Relaxed structures: In0.0625Ga0.9375As0.6875P0.3125/In0.25Al0.75P on GaAs(001)

Each layer is strained to the substrate's lattice, and an alloy is one quasirandom cell.

A superlattice of the two layers (Al17As15Ga22In9P33), relaxed in r2SCAN:
96
Lattice="7.9917 0 0 0 7.9917 0 0 0 33.1421" pbc="T T T"
Ga 7.963 4.003 0.728
In 0.015 7.983 0.741
Ga 3.991 0.003 0.802
Ga 4.022 3.992 0.804
As 1.976 4.001 2.156
As 6.016 4.004 2.206
P 2.077 7.985 2.2
As 5.927 7.986 2.264
Ga 1.97 1.954 3.538
Ga 6.038 2.009 3.603
Ga 2.008 6.036 3.57
Ga 5.992 5.985 3.634
P 0.015 1.98 4.918
As 3.992 1.997 4.93
P 0.011 6.011 4.915
P 3.991 6 4.925
Ga 0.011 3.999 6.218
Ga 3.988 4.045 6.251
Ga 4.037 7.948 6.296
Ga 7.956 7.989 6.265
As 2.004 4.004 7.639
As 5.989 4.005 7.633
P 6.003 7.984 7.643
As 1.993 7.986 7.651
Ga 2.012 2.005 9.037
Ga 5.979 1.954 9.004
Ga 2.004 5.989 9.046
Ga 5.987 6.04 9.017
As 7.989 2.063 10.396
As 7.989 5.93 10.398
As 3.996 1.967 10.466
As 3.995 6.025 10.466
Ga 4 3.996 11.834
Ga 3.948 0 11.949
Ga 7.989 4.002 11.86
In 0.052 7.986 11.945
As 2.017 4.003 13.264
As 5.979 4.006 13.254
P 2.092 7.984 13.421
As 5.908 7.986 13.391
Ga 2.003 1.997 14.696
Ga 6.001 2.04 14.697
Ga 2.043 5.993 14.733
Ga 5.964 5.956 14.733
P 7.986 2.096 15.982
P 7.986 5.898 15.987
As 4.014 2.016 16.122
P 4.018 5.976 16.118
In 7.949 0.002 17.404
Al 7.966 3.997 17.4
Al 4.022 4.039 17.491
Al 4.037 7.949 17.466
P 1.976 4.004 18.678
P 2.083 7.985 18.75
P 6.014 3.995 18.836
P 5.91 0.001 18.925
In 2.008 2.015 20.229
Al 5.982 2.013 20.228
In 1.995 5.977 20.243
Al 5.992 5.978 20.203
P 4.113 5.982 21.635
P 7.87 5.993 21.637
P 4.095 2.007 21.67
P 7.891 1.998 21.653
Al 4.039 4.011 22.947
Al 4.042 7.973 22.949
Al 7.939 4.008 22.951
Al 7.942 7.978 22.952
P 2.003 4.092 24.178
P 1.996 7.894 24.196
P 5.993 0 24.33
P 5.978 3.994 24.313
In 2.013 2.007 25.63
Al 5.977 2.008 25.63
Al 2.009 5.981 25.615
Al 5.98 5.982 25.626
P 7.978 5.899 26.908
P 7.876 2.09 27.003
P 4.009 6.002 26.976
P 4.11 1.986 27.069
Al 4.04 4.013 28.317
Al 7.928 4.017 28.355
Al 4.046 7.972 28.361
In 7.927 7.966 28.379
P 2.008 3.997 29.521
P 2.1 7.991 29.663
P 5.956 4.016 29.76
P 5.876 7.977 29.886
In 2.04 2.046 31.114
Al 5.948 2.032 31.143
In 2.048 5.946 31.114
Al 5.945 5.963 31.167
P 7.901 2.095 32.476
P 7.909 5.895 32.469
P 4.082 2.012 32.62
P 4.079 5.98 32.634
